Relaxed structures: Fd-3m LaMg2(110) on P-31m Ta2N(10-10)

3 cells of LaMg2(110) on 6 of Ta2N(10-10), with [1-1-2] along [1-210]; the film is strained by −1.6% and −2.6% in the plane and +1.7% along its normal. The learned potential PET-MAD placed the film on the substrate, for up to three pairs of terminations. DFT then relaxed up to 6 Å on each side of the interface, with the rest of the substrate held and the rest of the film rigid, and the same atoms of each slab alone.

The interface (24 La, 48 Mg, 54 N and 108 Ta atoms), relaxed in r2SCAN+rVV10:
234
Lattice="0 10.5583 0 -14.7696 0 0 0 0 38.4" pbc="T T F"
N -12.31 2.641 6.501
N -7.387 2.641 6.501
N -2.464 2.641 6.501
N -12.31 7.92 6.501
N -7.387 7.92 6.501
N -2.464 7.92 6.501
Ta -13.346 4.347 6.647
Ta -8.423 4.347 6.647
Ta -3.5 4.347 6.647
Ta -13.346 9.627 6.647
Ta -8.423 9.627 6.647
Ta -3.5 9.627 6.647
Ta -11.28 0.927 6.655
Ta -6.357 0.927 6.655
Ta -1.434 0.927 6.655
Ta -11.28 6.206 6.655
Ta -6.357 6.206 6.655
Ta -1.434 6.206 6.655
N -9.847 0.001 7.96
N -4.923 0.001 7.96
N 0 0.001 7.96
Ta -13.561 1.736 8.03
Ta -8.638 1.736 8.03
Ta -3.715 1.736 8.03
Ta -11.055 3.539 8.027
Ta -6.132 3.539 8.027
Ta -1.209 3.539 8.027
N -9.847 5.28 7.96
N -4.923 5.28 7.96
N 0 5.28 7.96
Ta -13.561 7.015 8.03
Ta -8.638 7.015 8.03
Ta -3.715 7.015 8.03
Ta -11.055 8.819 8.027
Ta -6.132 8.819 8.027
Ta -1.209 8.819 8.027
Ta -11.064 0.862 9.559
Ta -6.141 0.862 9.559
Ta -1.218 0.862 9.559
N -12.307 2.643 9.553
N -7.384 2.643 9.553
N -2.461 2.643 9.553
Ta -13.561 4.417 9.559
Ta -8.638 4.417 9.559
Ta -3.715 4.417 9.559
Ta -11.064 6.142 9.559
Ta -6.141 6.142 9.559
Ta -1.218 6.142 9.559
N -12.307 7.922 9.553
N -7.384 7.922 9.553
N -2.461 7.922 9.553
Ta -13.561 9.696 9.559
Ta -8.638 9.696 9.559
Ta -3.715 9.696 9.559
Ta -13.549 1.767 11.087
Ta -8.626 1.767 11.087
Ta -3.703 1.767 11.087
Ta -11.067 3.51 11.085
Ta -6.143 3.51 11.085
Ta -1.22 3.51 11.085
N -12.308 5.278 11.083
N -7.385 5.278 11.083
N -2.461 5.278 11.083
Ta -13.549 7.046 11.087
Ta -8.626 7.046 11.087
Ta -3.703 7.046 11.087
Ta -11.067 8.789 11.085
Ta -6.143 8.789 11.085
Ta -1.22 8.789 11.085
N -12.308 10.557 11.083
N -7.385 10.557 11.083
N -2.461 10.557 11.083
Ta -11.059 0.88 12.608
Ta -6.136 0.88 12.608
Ta -1.213 0.88 12.608
N -9.846 2.64 12.608
N -4.923 2.64 12.608
N 0 2.64 12.608
Ta -13.557 4.399 12.608
Ta -8.634 4.399 12.608
Ta -3.71 4.399 12.608
Ta -11.059 6.159 12.608
Ta -6.136 6.159 12.608
Ta -1.213 6.159 12.608
N -9.846 7.919 12.608
N -4.923 7.919 12.608
N 0 7.919 12.608
Ta -13.557 9.678 12.608
Ta -8.634 9.678 12.608
Ta -3.71 9.678 12.608
N -7.376 0 14.131
N -2.471 -0.001 14.129
Ta -13.556 1.764 14.122
Ta -8.618 1.767 14.119
Ta -3.716 1.763 14.139
Ta -11.049 3.521 14.143
Ta -6.131 3.525 14.139
Ta -1.214 3.517 14.143
N -12.298 5.28 14.131
N -7.382 5.278 14.143
N -2.476 5.273 14.14
Ta -13.552 7.042 14.126
Ta -8.632 7.035 14.131
Ta -3.718 7.034 14.139
Ta -11.059 8.791 14.133
Ta -6.131 8.794 14.136
Ta -1.216 8.796 14.13
N -12.312 10.556 14.125
Ta -11.068 0.871 15.637
Ta -1.227 0.871 15.648
Ta -13.543 4.405 15.649
Ta -1.193 6.151 15.622
N -12.303 7.924 15.649
Ta -13.57 9.678 15.645
Ta -8.637 9.687 15.634
Ta -6.117 0.867 15.657
N -12.298 2.642 15.651
N -7.373 2.645 15.651
N -2.476 2.638 15.663
Ta -8.642 4.409 15.671
Ta -3.713 4.403 15.695
Ta -6.131 6.149 15.674
Ta -11.06 6.151 15.681
N -7.381 7.922 15.651
N -2.471 7.899 15.654
Ta -3.7 9.683 15.677
N -9.863 0.012 17.145
Ta -13.584 1.768 17.168
Ta -8.659 1.783 17.16
Ta -11.073 3.525 17.235
Ta -6.134 3.514 17.211
Ta -1.196 3.493 17.215
N -14.723 5.258 17.157
Ta -13.552 7.037 17.194
Ta -8.645 7.037 17.174
Ta -3.73 7.029 17.221
Ta -11.067 8.786 17.223
Ta -6.115 8.785 17.204
Ta -1.225 8.77 17.222
N -4.882 10.545 17.216
N -0.031 10.555 17.169
Ta -3.696 1.763 17.254
N -9.867 5.282 17.25
N -4.923 5.268 17.262
Ta -1.333 6.104 18.475
Ta -8.556 9.686 18.531
Ta -11.191 0.896 18.556
Ta -6.252 0.867 18.557
Ta -1.385 0.877 18.559
Ta -13.458 4.377 18.633
Ta -8.505 4.384 18.632
Ta -6.272 6.194 18.645
Ta -13.471 9.662 18.553
N -12.349 2.626 18.727
N -7.397 2.615 18.7
Ta -3.609 4.363 18.701
Ta -11.22 6.216 18.655
N -2.449 7.876 18.688
N -7.386 7.969 18.701
Ta -3.583 9.594 18.66
N -2.453 2.651 18.807
N -12.334 7.965 18.803
Mg -13.686 1.432 20.108
Mg -8.658 1.561 20.145
Mg -8.749 7.081 20.075
Mg -13.821 7.037 20.256
Mg -6.111 3.318 20.357
Mg -3.715 1.279 20.573
La -1.101 3.708 20.831
La -6.459 9.297 20.846
La -2.902 6.822 20.918
La -11.022 9.512 20.931
Mg -1.02 9.818 20.906
La -11.448 3.258 21.044
Mg -8.565 4.626 21.571
Mg -11.124 6.341 21.623
La -5.797 6.247 21.812
Mg -3.85 3.783 22.672
Mg -13.636 0.342 22.829
Mg -3.676 9.274 22.761
Mg -13.616 5.598 22.89
Mg -8.6 2.094 22.982
Mg -8.715 7.402 22.994
La -1.992 1.166 24.193
La -5.507 1.348 24.233
Mg -11.157 1.201 24.319
Mg -13.649 2.988 24.28
Mg -1.355 4.75 24.309
La -0.556 8.268 24.258
Mg -8.665 10.046 24.339
La -10.532 4.732 24.545
Mg -3.723 6.541 24.455
La -11.804 8.248 24.451
Mg -6.182 8.364 24.458
La -6.844 4.751 24.55
Mg -13.596 0.368 25.974
Mg -8.678 2.127 25.974
Mg -3.75 3.887 25.974
Mg -13.602 5.646 25.974
Mg -8.673 7.407 25.974
Mg -3.755 9.165 25.974
Mg -3.749 1.262 27.506
La -11.77 3.003 27.514
Mg -6.205 3.011 27.506
Mg -8.672 4.781 27.506
Mg -11.128 6.53 27.506
La -1.923 6.523 27.514
Mg -13.595 8.301 27.506
La -6.846 10.042 27.514
Mg -1.282 10.049 27.506
La -0.676 2.997 27.57
La -5.599 6.517 27.57
La -10.523 10.036 27.57
Mg -8.64 2.176 29.046
Mg -13.563 5.696 29.046
Mg -3.717 9.215 29.046
Mg -13.606 0.362 29.135
Mg -3.759 3.882 29.135
Mg -8.683 7.401 29.135
La -1.907 1.266 30.506
La -6.831 4.785 30.506
La -11.754 8.305 30.506
Mg -11.108 1.305 30.596
La -5.548 1.295 30.596
Mg -13.565 3.066 30.594
La -10.471 4.814 30.596
Mg -1.262 4.824 30.596
Mg -3.719 6.585 30.594
Mg -6.185 8.344 30.596
La -0.625 8.334 30.596
Mg -8.642 10.105 30.594
Mg -8.568 2.276 32.071
Mg -13.491 5.796 32.071
Mg -3.644 9.315 32.071

The strained slab of Fd-3m LaMg2(110) alone (24 La and 48 Mg atoms), relaxed in r2SCAN+rVV10:
72
Lattice="0 10.5583 0 -14.7696 0 0 0 0 25.6" pbc="T T F"
Mg -13.501 0.415 6.633
Mg -3.656 3.935 6.633
Mg -8.578 7.453 6.633
Mg -3.715 1.22 8.098
Mg -6.195 2.977 8.093
La -0.567 3.046 8.099
Mg -8.639 4.739 8.098
Mg -11.119 6.496 8.094
La -5.489 6.566 8.099
Mg -13.562 8.259 8.098
Mg -1.272 10.016 8.094
La -10.412 10.086 8.098
La -11.777 2.935 8.232
La -1.932 6.455 8.233
La -6.855 9.973 8.232
Mg -13.57 5.61 9.65
Mg -13.561 0.364 9.691
Mg -8.646 2.09 9.65
Mg -3.715 3.883 9.69
Mg -8.638 7.403 9.69
Mg -3.724 9.129 9.65
Mg -11.106 1.202 11.224
La -5.54 1.208 11.188
La -1.94 1.199 11.199
Mg -13.58 2.975 11.234
La -10.463 4.727 11.187
La -6.863 4.719 11.199
Mg -1.26 4.721 11.224
Mg -3.734 6.494 11.235
La -11.786 8.238 11.198
Mg -6.183 8.241 11.224
La -0.617 8.247 11.187
Mg -8.656 10.014 11.234
Mg -13.579 0.319 12.805
Mg -8.662 2.078 12.805
Mg -3.733 3.838 12.805
Mg -13.585 5.597 12.805
Mg -8.656 7.358 12.805
Mg -3.738 9.116 12.805
Mg -3.732 1.213 14.337
La -11.753 2.954 14.345
Mg -6.188 2.962 14.337
Mg -8.655 4.732 14.337
Mg -11.111 6.481 14.337
La -1.906 6.474 14.345
Mg -13.579 8.252 14.337
La -6.83 9.993 14.345
Mg -1.265 10 14.337
La -0.659 2.948 14.401
La -5.582 6.468 14.401
La -10.506 9.987 14.401
Mg -8.623 2.127 15.877
Mg -13.546 5.646 15.877
Mg -3.7 9.166 15.877
Mg -13.589 0.313 15.966
Mg -3.742 3.833 15.966
Mg -8.666 7.352 15.966
La -1.891 1.217 17.337
La -6.814 4.736 17.337
La -11.737 8.255 17.337
La -5.531 1.246 17.427
Mg -11.091 1.256 17.426
Mg -13.548 3.017 17.425
La -10.454 4.765 17.427
Mg -1.245 4.775 17.426
Mg -3.702 6.536 17.425
Mg -6.168 8.294 17.426
La -0.608 8.284 17.427
Mg -8.625 10.056 17.425
Mg -8.551 2.227 18.902
Mg -13.474 5.747 18.902
Mg -3.627 9.266 18.902

The interface (24 La, 48 Mg, 54 N and 108 Ta atoms), relaxed in r2SCAN+rVV10:
234
Lattice="0 10.5583 0 -14.7696 0 0 0 0 38.4" pbc="T T F"
N -12.31 2.641 7.099
N -7.387 2.641 7.099
N -2.464 2.641 7.099
N -12.31 7.92 7.099
N -7.387 7.92 7.099
N -2.464 7.92 7.099
Ta -13.346 4.347 7.245
Ta -8.423 4.347 7.245
Ta -3.5 4.347 7.245
Ta -13.346 9.627 7.245
Ta -8.423 9.627 7.245
Ta -3.5 9.627 7.245
Ta -11.28 0.927 7.253
Ta -6.357 0.927 7.253
Ta -1.434 0.927 7.253
Ta -11.28 6.206 7.253
Ta -6.357 6.206 7.253
Ta -1.434 6.206 7.253
N -9.847 0.001 8.558
N -4.923 0.001 8.558
N 0 0.001 8.558
Ta -13.561 1.736 8.629
Ta -8.638 1.736 8.629
Ta -3.715 1.736 8.629
Ta -11.055 3.539 8.625
Ta -6.132 3.539 8.625
Ta -1.209 3.539 8.625
N -9.847 5.28 8.558
N -4.923 5.28 8.558
N 0 5.28 8.558
Ta -13.561 7.015 8.629
Ta -8.638 7.015 8.629
Ta -3.715 7.015 8.629
Ta -11.055 8.819 8.625
Ta -6.132 8.819 8.625
Ta -1.209 8.819 8.625
Ta -11.064 0.862 10.158
Ta -6.141 0.862 10.158
Ta -1.218 0.862 10.158
N -12.307 2.643 10.152
N -7.384 2.643 10.152
N -2.461 2.643 10.152
Ta -13.561 4.417 10.158
Ta -8.638 4.417 10.158
Ta -3.715 4.417 10.158
Ta -11.064 6.142 10.158
Ta -6.141 6.142 10.158
Ta -1.218 6.142 10.158
N -12.307 7.922 10.152
N -7.384 7.922 10.152
N -2.461 7.922 10.152
Ta -13.561 9.696 10.158
Ta -8.638 9.696 10.158
Ta -3.715 9.696 10.158
Ta -13.549 1.767 11.685
Ta -8.626 1.767 11.685
Ta -3.703 1.767 11.685
Ta -11.067 3.51 11.683
Ta -6.143 3.51 11.683
Ta -1.22 3.51 11.683
N -12.308 5.278 11.681
N -7.385 5.278 11.681
N -2.461 5.278 11.681
Ta -13.549 7.046 11.685
Ta -8.626 7.046 11.685
Ta -3.703 7.046 11.685
Ta -11.067 8.789 11.683
Ta -6.143 8.789 11.683
Ta -1.22 8.789 11.683
N -12.308 10.557 11.681
N -7.385 10.557 11.681
N -2.461 10.557 11.681
Ta -11.059 0.88 13.206
Ta -6.136 0.88 13.206
Ta -1.213 0.88 13.206
N -9.846 2.64 13.206
N -4.923 2.64 13.206
N 0 2.64 13.206
Ta -13.557 4.399 13.206
Ta -8.634 4.399 13.206
Ta -3.71 4.399 13.206
Ta -11.059 6.159 13.206
Ta -6.136 6.159 13.206
Ta -1.213 6.159 13.206
N -9.846 7.919 13.206
N -4.923 7.919 13.206
N 0 7.919 13.206
Ta -13.557 9.678 13.206
Ta -8.634 9.678 13.206
Ta -3.71 9.678 13.206
N -12.305 0 14.733
N -7.393 -0.001 14.728
Ta -13.552 1.763 14.73
Ta -8.633 1.766 14.733
Ta -3.7 1.764 14.722
Ta -11.058 3.519 14.725
Ta -6.139 3.522 14.724
Ta -1.211 3.509 14.738
N -12.303 5.28 14.729
N -7.387 5.284 14.725
N -2.458 5.276 14.731
Ta -13.546 7.047 14.726
Ta -8.636 7.048 14.736
Ta -3.709 7.036 14.73
Ta -11.059 8.801 14.732
Ta -6.138 8.795 14.735
Ta -1.207 8.789 14.741
N -2.45 10.556 14.727
Ta -6.12 0.876 16.221
N -7.395 2.637 16.247
N -12.302 2.651 16.244
Ta -3.696 9.674 16.242
Ta -11.061 0.878 16.264
Ta -1.212 0.857 16.278
N -2.442 2.642 16.253
Ta -13.553 4.413 16.251
Ta -8.633 4.423 16.263
Ta -3.713 4.397 16.252
Ta -6.147 6.149 16.257
Ta -1.205 6.143 16.254
Ta -11.056 6.159 16.262
N -12.304 7.936 16.25
N -7.39 7.931 16.253
N -2.449 7.907 16.26
Ta -13.569 9.696 16.256
Ta -8.631 9.71 16.277
N -4.898 10.54 17.747
N -9.845 0.018 17.829
N -0.023 0.001 17.833
Ta -3.693 1.737 17.769
Ta -13.566 1.778 17.779
Ta -8.658 1.791 17.816
Ta -6.159 3.493 17.795
Ta -1.181 3.486 17.828
Ta -11.035 3.551 17.764
N -14.748 5.275 17.797
N -9.838 5.312 17.818
N -4.958 5.258 17.806
Ta -3.729 7.019 17.784
Ta -13.561 7.063 17.773
Ta -8.639 7.072 17.796
Ta -11.049 8.809 17.784
Ta -6.131 8.778 17.815
Ta -1.205 8.778 17.839
Ta -6.255 0.861 19.095
Ta -11.174 0.931 19.226
Ta -3.608 4.312 19.165
Ta -13.395 4.437 19.216
Ta -8.449 4.408 19.213
Ta -1.363 6.15 19.16
Ta -6.296 6.161 19.206
Ta -3.609 9.611 19.174
Ta -13.423 9.724 19.207
Ta -1.337 0.9 19.274
N -7.372 2.629 19.297
N -12.286 2.677 19.259
Ta -11.17 6.205 19.268
N -2.49 7.88 19.336
N -12.317 7.957 19.289
Ta -8.513 9.712 19.262
N -2.442 2.628 19.352
N -7.368 7.971 19.362
Mg -3.841 1.428 20.736
Mg -10.819 3.646 20.727
Mg -8.699 7.03 20.747
Mg -13.651 1.864 20.754
Mg -3.887 6.581 20.805
Mg -13.655 7.09 20.764
Mg -11.04 8.956 20.796
La -1.391 4.232 21.54
La -6.053 9 21.498
La -7.951 1.696 21.567
La -1.774 8.622 21.683
Mg -4.667 3.709 22.055
Mg -7.019 5.246 22.053
Mg -13.664 9.915 22.188
Mg -1.471 1.147 22.386
Mg -10.886 6.626 22.46
La -10.951 1.069 22.719
La -13.18 4.516 22.662
Mg -9.07 8.973 23.404
Mg -9.455 4.153 23.617
Mg -4.27 0.751 23.693
Mg -4.312 6.045 23.726
Mg -13.931 7.46 23.832
Mg -14.031 1.846 23.991
Mg -6.75 10.25 25.11
La -2.379 3.108 25.216
La -6.193 3.409 25.164
Mg -1.76 6.632 25.166
Mg -4.283 8.528 25.237
La -12.047 10.002 25.243
La -7.417 6.64 25.27
Mg -9.081 1.443 25.41
Mg -11.63 3.079 25.468
La -1.213 10.101 25.469
Mg -14.185 4.894 25.622
La -11.026 6.538 25.687
Mg -4.226 0.537 26.92
Mg -14.066 2.297 26.92
Mg -9.149 4.056 26.92
Mg -4.22 5.817 26.92
Mg -14.072 7.575 26.92
Mg -9.143 9.336 26.92
Mg -1.764 1.414 28.43
Mg -4.223 3.178 28.426
Mg -6.687 4.934 28.43
Mg -9.147 6.697 28.426
Mg -11.611 8.453 28.43
Mg -14.07 10.216 28.426
La -11.008 1.384 28.52
La -7.289 1.449 28.517
La -1.162 4.903 28.52
La -12.212 4.969 28.517
La -6.085 8.423 28.52
La -2.366 8.488 28.517
Mg -4.186 0.58 30.055
Mg -14.107 2.251 30.055
Mg -9.11 4.099 30.055
Mg -4.26 5.77 30.055
Mg -14.033 7.619 30.055
Mg -9.183 9.29 30.055
La -6.067 3.148 31.371
La -2.384 3.205 31.365
La -10.991 6.668 31.371
La -7.307 6.725 31.365
La -12.23 10.244 31.365
La -1.144 10.187 31.371
Mg -9.154 1.417 31.46
Mg -11.61 3.183 31.465
Mg -14.078 4.937 31.46
Mg -1.764 6.702 31.465
Mg -4.231 8.456 31.46
Mg -6.687 10.222 31.465

The strained slab of Fd-3m LaMg2(110) alone (24 La and 48 Mg atoms), relaxed in r2SCAN+rVV10:
72
Lattice="0 10.5583 0 -14.7696 0 0 0 0 24" pbc="T T F"
Mg -4.308 0.47 6.545
Mg -13.917 2.441 6.546
Mg -9.233 3.991 6.545
Mg -4.072 5.961 6.546
Mg -14.154 7.51 6.545
Mg -8.995 9.479 6.545
Mg -1.728 1.456 8.045
Mg -4.189 3.216 8.041
Mg -6.651 4.976 8.045
Mg -9.113 6.735 8.041
Mg -11.574 8.495 8.046
Mg -14.035 10.255 8.041
La -7.35 1.436 8.17
La -10.874 1.475 8.172
La -12.274 4.956 8.172
La -1.028 4.996 8.17
La -5.952 8.515 8.171
La -2.426 8.475 8.172
Mg -4.196 0.57 9.665
Mg -14.029 2.344 9.665
Mg -9.119 4.089 9.665
Mg -4.182 5.863 9.665
Mg -14.043 7.609 9.665
Mg -9.105 9.382 9.665
Mg -11.574 3.217 11.25
La -2.414 3.175 11.194
La -5.963 3.258 11.192
La -7.337 6.694 11.194
Mg -1.727 6.736 11.25
La -10.886 6.777 11.192
La -12.261 10.214 11.193
Mg -6.65 10.255 11.25
La -1.041 10.297 11.192
Mg -9.113 1.457 11.264
Mg -14.036 4.976 11.264
Mg -4.19 8.496 11.264
Mg -4.191 0.577 12.81
Mg -14.031 2.338 12.811
Mg -9.114 4.097 12.81
Mg -4.185 5.858 12.811
Mg -14.037 7.616 12.81
Mg -9.108 9.377 12.811
Mg -1.729 1.455 14.321
Mg -4.189 3.219 14.317
Mg -6.652 4.974 14.321
Mg -9.112 6.738 14.317
Mg -11.576 8.494 14.321
Mg -14.035 10.257 14.317
La -10.973 1.425 14.411
La -7.254 1.49 14.408
La -1.127 4.944 14.411
La -12.177 5.01 14.408
La -6.05 8.463 14.411
La -2.331 8.529 14.408
Mg -4.151 0.621 15.945
Mg -14.072 2.292 15.946
Mg -9.075 4.14 15.945
Mg -4.225 5.811 15.946
Mg -13.998 7.66 15.945
Mg -9.149 9.331 15.946
La -6.032 3.189 17.262
La -2.349 3.246 17.256
La -10.956 6.708 17.262
La -7.272 6.766 17.256
La -1.109 10.228 17.262
La -12.195 10.285 17.256
Mg -9.119 1.458 17.351
Mg -11.575 3.224 17.355
Mg -14.043 4.978 17.351
Mg -1.729 6.743 17.355
Mg -4.196 8.497 17.351
Mg -6.652 10.263 17.355

The interface (24 La, 48 Mg, 54 N and 108 Ta atoms), relaxed in r2SCAN+rVV10:
234
Lattice="0 10.5583 0 -14.7696 0 0 0 0 38.4" pbc="T T F"
N -12.31 2.641 6.648
N -7.387 2.641 6.648
N -2.464 2.641 6.648
N -12.31 7.92 6.648
N -7.387 7.92 6.648
N -2.464 7.92 6.648
Ta -11.28 0.927 6.802
Ta -6.357 0.927 6.802
Ta -1.434 0.927 6.802
Ta -13.346 4.347 6.794
Ta -8.423 4.347 6.794
Ta -3.5 4.347 6.794
Ta -11.28 6.206 6.802
Ta -6.357 6.206 6.802
Ta -1.434 6.206 6.802
Ta -13.346 9.627 6.794
Ta -8.423 9.627 6.794
Ta -3.5 9.627 6.794
N -9.847 0.001 8.107
N -4.923 0.001 8.107
N 0 0.001 8.107
N -9.847 5.28 8.107
N -4.923 5.28 8.107
N 0 5.28 8.107
Ta -13.561 1.736 8.178
Ta -8.638 1.736 8.178
Ta -3.715 1.736 8.178
Ta -11.055 3.539 8.174
Ta -6.132 3.539 8.174
Ta -1.209 3.539 8.174
Ta -13.561 7.015 8.178
Ta -8.638 7.015 8.178
Ta -3.715 7.015 8.178
Ta -11.055 8.819 8.174
Ta -6.132 8.819 8.174
Ta -1.209 8.819 8.174
Ta -11.064 0.862 9.707
Ta -6.141 0.862 9.707
Ta -1.218 0.862 9.707
N -12.307 2.643 9.7
N -7.384 2.643 9.7
N -2.461 2.643 9.7
Ta -13.561 4.417 9.707
Ta -8.638 4.417 9.707
Ta -3.715 4.417 9.707
Ta -11.064 6.142 9.707
Ta -6.141 6.142 9.707
Ta -1.218 6.142 9.707
N -12.307 7.922 9.7
N -7.384 7.922 9.7
N -2.461 7.922 9.7
Ta -13.561 9.696 9.707
Ta -8.638 9.696 9.707
Ta -3.715 9.696 9.707
Ta -13.549 1.767 11.234
Ta -8.626 1.767 11.234
Ta -3.703 1.767 11.234
Ta -11.067 3.51 11.232
Ta -6.143 3.51 11.232
Ta -1.22 3.51 11.232
N -12.308 5.278 11.231
N -7.385 5.278 11.231
N -2.461 5.278 11.231
Ta -13.549 7.046 11.234
Ta -8.626 7.046 11.234
Ta -3.703 7.046 11.234
Ta -11.067 8.789 11.232
Ta -6.143 8.789 11.232
Ta -1.22 8.789 11.232
N -12.308 10.557 11.231
N -7.385 10.557 11.231
N -2.461 10.557 11.231
Ta -11.059 0.88 12.755
Ta -6.136 0.88 12.755
Ta -1.213 0.88 12.755
N -9.846 2.64 12.755
N -4.923 2.64 12.755
N 0 2.64 12.755
Ta -13.557 4.399 12.755
Ta -8.634 4.399 12.755
Ta -3.71 4.399 12.755
Ta -11.059 6.159 12.755
Ta -6.136 6.159 12.755
Ta -1.213 6.159 12.755
N -9.846 7.919 12.755
N -4.923 7.919 12.755
N 0 7.919 12.755
Ta -13.557 9.678 12.755
Ta -8.634 9.678 12.755
Ta -3.71 9.678 12.755
N -12.292 0.005 14.274
Ta -13.547 1.769 14.272
Ta -8.628 1.759 14.276
Ta -3.723 1.756 14.288
Ta -11.056 3.521 14.279
Ta -6.136 3.516 14.286
Ta -1.213 3.513 14.284
N -12.303 5.283 14.276
N -7.384 5.279 14.288
N -2.465 5.273 14.275
Ta -13.553 7.045 14.28
Ta -8.631 7.041 14.286
Ta -3.71 7.036 14.277
Ta -11.046 8.802 14.287
Ta -6.137 8.796 14.28
Ta -1.225 8.788 14.269
N -7.383 10.556 14.286
N -2.477 10.553 14.275
Ta -11.054 0.88 15.821
Ta -6.132 0.86 15.819
Ta -1.217 0.868 15.769
N -12.302 2.648 15.797
N -7.37 2.649 15.803
N -2.467 2.625 15.805
Ta -13.562 4.413 15.789
Ta -8.654 4.41 15.795
Ta -3.685 4.406 15.827
Ta -6.115 6.144 15.798
Ta -1.2 6.141 15.784
Ta -11.08 6.153 15.823
N -12.302 7.933 15.803
N -7.394 7.906 15.807
N -2.465 7.906 15.795
Ta -13.555 9.69 15.765
Ta -8.632 9.693 15.819
Ta -3.716 9.674 15.819
N -0.003 0.002 17.273
Ta -3.731 1.729 17.349
Ta -13.59 1.793 17.336
Ta -8.625 1.772 17.327
N -14.76 5.274 17.316
Ta -11.035 8.826 17.346
Ta -6.137 8.779 17.34
Ta -1.177 8.767 17.328
N -9.831 0.027 17.388
Ta -11.086 3.517 17.365
Ta -6.096 3.491 17.356
Ta -1.208 3.466 17.395
N -9.892 5.287 17.356
N -4.876 5.27 17.359
Ta -3.685 7.043 17.362
Ta -13.557 7.086 17.387
Ta -8.666 7.061 17.359
N -4.929 10.523 17.393
Ta -1.375 6.085 18.649
Ta -1.349 0.802 18.677
Ta -8.521 4.415 18.697
Ta -13.403 4.467 18.686
Ta -6.244 6.139 18.705
Ta -13.406 9.761 18.655
Ta -11.199 0.945 18.794
Ta -6.288 0.865 18.802
Ta -3.561 4.33 18.806
Ta -11.211 6.227 18.8
Ta -3.548 9.611 18.796
Ta -8.472 9.682 18.8
N -2.453 2.568 18.862
N -12.378 2.668 18.916
N -7.37 2.67 18.882
N -7.39 7.881 18.898
N -2.385 7.886 18.912
N -12.324 7.987 18.869
Mg -8.884 1.882 20.282
Mg -5.865 8.681 20.344
Mg -11.169 3.749 20.52
Mg -3.551 6.814 20.538
La -0.52 8.577 20.712
La -14.129 1.822 20.752
La -3.688 1.615 20.851
La -6.039 3.871 20.856
La -8.729 6.636 20.854
La -11.059 8.938 20.85
Mg -0.12 5.182 21.081
Mg -7.427 0.005 21.566
Mg -12.273 6.039 22.212
Mg -2.652 4.495 22.347
Mg -11.432 1.232 22.434
Mg -3.018 9.459 22.523
Mg -7.862 2.501 23.06
Mg -7.13 8.11 23.082
Mg -12.428 8.806 24.039
Mg -0.061 10.536 23.955
Mg -2.409 1.796 24.099
La -14.037 3.527 24.08
La -0.746 7.006 24.094
Mg -4.955 3.518 24.207
Mg -7.427 5.295 24.192
Mg -9.916 7.086 24.18
La -4.318 6.973 24.297
La -10.573 3.707 24.422
La -5.65 0.202 24.465
La -9.158 10.385 24.524
Mg -12.353 0.889 25.678
Mg -2.466 4.399 25.72
Mg -12.4 6.219 25.731
Mg -2.482 9.685 25.713
Mg -7.43 2.743 25.904
Mg -7.413 7.833 25.918
Mg -7.424 0.012 27.363
Mg -9.887 1.77 27.362
La -4.333 1.788 27.376
La -0.673 1.757 27.376
Mg -12.348 3.532 27.363
La -9.256 5.308 27.376
La -5.596 5.277 27.376
Mg -0.041 5.29 27.362
Mg -2.501 7.051 27.363
La -14.18 8.827 27.376
La -10.519 8.796 27.376
Mg -4.964 8.809 27.362
Mg -12.334 0.903 28.921
Mg -7.439 2.635 28.921
Mg -2.488 4.423 28.921
Mg -12.362 6.154 28.921
Mg -7.411 7.942 28.921
Mg -2.515 9.674 28.921
La -9.244 0.036 30.46
Mg -0.044 0.012 30.473
Mg -2.509 1.767 30.482
La -10.533 3.499 30.459
Mg -4.967 3.531 30.473
La -14.167 3.555 30.46
Mg -7.433 5.286 30.482
La -0.686 7.019 30.459
Mg -9.89 7.051 30.473
La -4.321 7.075 30.46
Mg -12.356 8.806 30.482
La -5.609 10.538 30.459
Mg -12.283 0.973 31.969
Mg -7.49 2.554 31.97
Mg -2.437 4.492 31.969
Mg -12.413 6.074 31.97
Mg -7.36 8.012 31.969
Mg -2.567 9.593 31.97

The strained slab of Fd-3m LaMg2(110) alone (24 La and 48 Mg atoms), relaxed in r2SCAN+rVV10:
72
Lattice="0 10.5583 0 -14.7696 0 0 0 0 24" pbc="T T F"
Mg -7.393 0.006 6.555
Mg -9.854 1.764 6.557
Mg -12.317 3.524 6.559
Mg -0.008 5.284 6.557
Mg -2.47 7.045 6.554
Mg -4.932 8.804 6.557
La -4.322 1.725 6.692
La -0.619 1.804 6.69
La -9.247 5.243 6.694
La -5.544 5.325 6.691
La -14.168 8.761 6.697
La -10.463 8.844 6.691
Mg -12.347 0.85 8.031
Mg -7.362 2.679 8.031
Mg -2.5 4.371 8.029
Mg -12.285 6.197 8.033
Mg -7.423 7.889 8.03
Mg -2.439 9.718 8.03
La -9.227 0.008 9.591
La -5.562 0.001 9.59
Mg -0.008 0.006 9.647
La -14.15 3.527 9.59
La -10.481 3.521 9.591
Mg -4.931 3.525 9.646
Mg -9.854 7.045 9.647
La -4.301 7.047 9.59
La -0.638 7.041 9.592
Mg -2.47 1.765 9.652
Mg -7.391 5.285 9.653
Mg -12.316 8.804 9.655
Mg -12.311 0.895 11.189
Mg -7.396 2.638 11.19
Mg -2.465 4.414 11.189
Mg -12.32 6.157 11.189
Mg -7.388 7.934 11.189
Mg -2.473 9.677 11.189
Mg -9.853 1.766 12.75
Mg -0.007 5.286 12.75
Mg -4.93 8.805 12.75
Mg -7.39 0.008 12.751
La -4.299 1.784 12.764
La -0.638 1.753 12.763
Mg -12.313 3.527 12.751
La -9.222 5.303 12.764
La -5.562 5.272 12.763
Mg -2.467 7.047 12.751
La -14.145 8.823 12.764
La -10.485 8.792 12.763
Mg -12.3 0.899 14.309
Mg -7.404 2.631 14.308
Mg -2.453 4.419 14.309
Mg -12.328 6.15 14.308
Mg -7.377 7.938 14.309
Mg -2.481 9.669 14.308
La -9.21 0.032 15.848
La -10.498 3.495 15.846
La -14.133 3.551 15.848
La -0.652 7.015 15.846
La -4.286 7.071 15.848
La -5.575 10.534 15.846
Mg -0.009 0.008 15.86
Mg -2.475 1.763 15.869
Mg -4.933 3.527 15.86
Mg -7.398 5.282 15.869
Mg -9.856 7.047 15.86
Mg -12.322 8.802 15.869
Mg -12.249 0.969 17.357
Mg -7.456 2.55 17.358
Mg -2.402 4.488 17.357
Mg -12.379 6.07 17.358
Mg -7.326 8.008 17.357
Mg -2.533 9.589 17.358
